Relaxed surfaces of PdGaSn (F-43m)

Miller indices refer to the conventional cell with roughly a = 6.2 Å. A slab's termination, or an adsorbate's site, needn't be the most stable one. Unless it was free, the lattice is the bulk crystal's, which may come from another functional.

A (111) slab (4 Ga, 4 Pd and 4 Sn atoms), relaxed in PBEsol with the first 6 atoms held:
12
Lattice="4.3699 0 0 -2.185 3.7845 0 0 0 26.7681" pbc="T T F"
Ga 0 2.523 10.708
Pd 2.185 1.261 11.6
Sn 0 0 12.492
Ga 2.185 1.261 14.276
Pd 0 0 15.168
Sn 0 2.523 16.06
Ga 0 0 7.339
Pd 0 2.523 8.049
Sn 2.185 1.261 8.905
Ga 0 0 17.883
Pd 0 2.523 18.697
Sn 2.185 1.261 19.595

A (331) slab (10 Ga, 10 Pd and 10 Sn atoms), relaxed in PBEsol with the first 12 atoms held:
30
Lattice="4.3699 0 0 2.185 9.524 0 0 0 27.749" pbc="T T F"
Ga 4.37 1.003 11.393
Pd 4.37 9.023 11.748
Sn 2.185 7.519 12.102
Ga 2.185 4.511 12.811
Pd 4.37 3.008 13.166
Sn 2.185 1.504 13.52
Ga 4.37 8.02 14.229
Pd 2.185 6.516 14.583
Sn 4.37 5.013 14.938
Ga 4.37 2.005 15.647
Pd 2.185 0.501 16.001
Sn 2.185 8.522 16.356
Ga 2.182 9.168 7.514
Sn 2.184 6.162 7.718
Pd 4.368 7.79 7.694
Ga 2.182 3.447 8.576
Pd 4.368 1.975 8.874
Sn 2.183 0.474 9.233
Ga 4.366 6.902 10.02
Pd 2.184 5.491 10.41
Sn 4.371 3.963 10.64
Ga 2.186 5.543 17.141
Pd 4.371 4.059 17.372
Sn 2.187 2.547 17.718
Ga 4.371 8.993 18.532
Pd 2.187 7.503 18.847
Sn 4.373 5.941 19.346
Ga 4.37 2.962 19.794
Pd 2.187 1.54 20.129
Sn 4.373 0.044 20.579

A (110) slab (7 Ga, 7 Pd and 7 Sn atoms), relaxed in PBEsol:
21
Lattice="4.3699 0 0 0 6.18 0 0 0 27.3898" pbc="T T F"
Sn 0 2.953 6.981
Pd 2.185 4.591 7.212
Ga 0 6.068 7.255
Sn 2.185 0.038 9.306
Ga 2.185 3.102 9.265
Pd 0 1.605 9.367
Ga 0 0.034 11.501
Sn 0 3.143 11.515
Pd 2.185 4.67 11.499
Sn 2.185 0.032 13.695
Pd 0 1.589 13.695
Ga 2.185 3.14 13.695
Ga 0 0.034 15.888
Sn 0 3.143 15.875
Pd 2.185 4.67 15.891
Pd 0 1.605 18.023
Sn 2.185 0.038 18.084
Ga 2.185 3.102 18.125
Ga 0 6.068 20.135
Pd 2.185 4.591 20.178
Sn 0 2.953 20.408

A (100) slab (10 Ga, 10 Pd and 10 Sn atoms), relaxed in PBEsol:
30
Lattice="6.18 0 0 0 6.18 0 0 0 29.73" pbc="T T F"
Pd 4.635 1.545 7.62
Sn 2.899 3.305 8.545
Sn 0.191 5.965 8.545
Ga 3.132 0.026 8.83
Ga 6.138 3.064 8.83
Pd 1.545 1.545 10.211
Pd 4.635 4.635 10.276
Ga 3.078 3.092 11.69
Ga 0.012 6.178 11.69
Sn 3.083 0.017 11.807
Sn 0.007 3.073 11.807
Pd 4.635 1.545 13.338
Pd 1.545 4.635 13.318
Sn 0.009 0 14.865
Ga 3.085 0 14.865
Ga 0.005 3.09 14.865
Sn 3.081 3.09 14.865
Pd 1.545 1.545 16.412
Pd 4.635 4.635 16.392
Sn 0.007 3.107 17.923
Sn 3.083 6.163 17.923
Ga 0.012 0.002 18.04
Ga 3.078 3.088 18.04
Pd 4.635 1.545 19.454
Pd 1.545 4.635 19.519
Ga 6.138 3.116 20.9
Ga 3.132 6.154 20.9
Sn 0.191 0.215 21.185
Sn 2.899 2.875 21.185
Pd 4.635 4.635 22.11
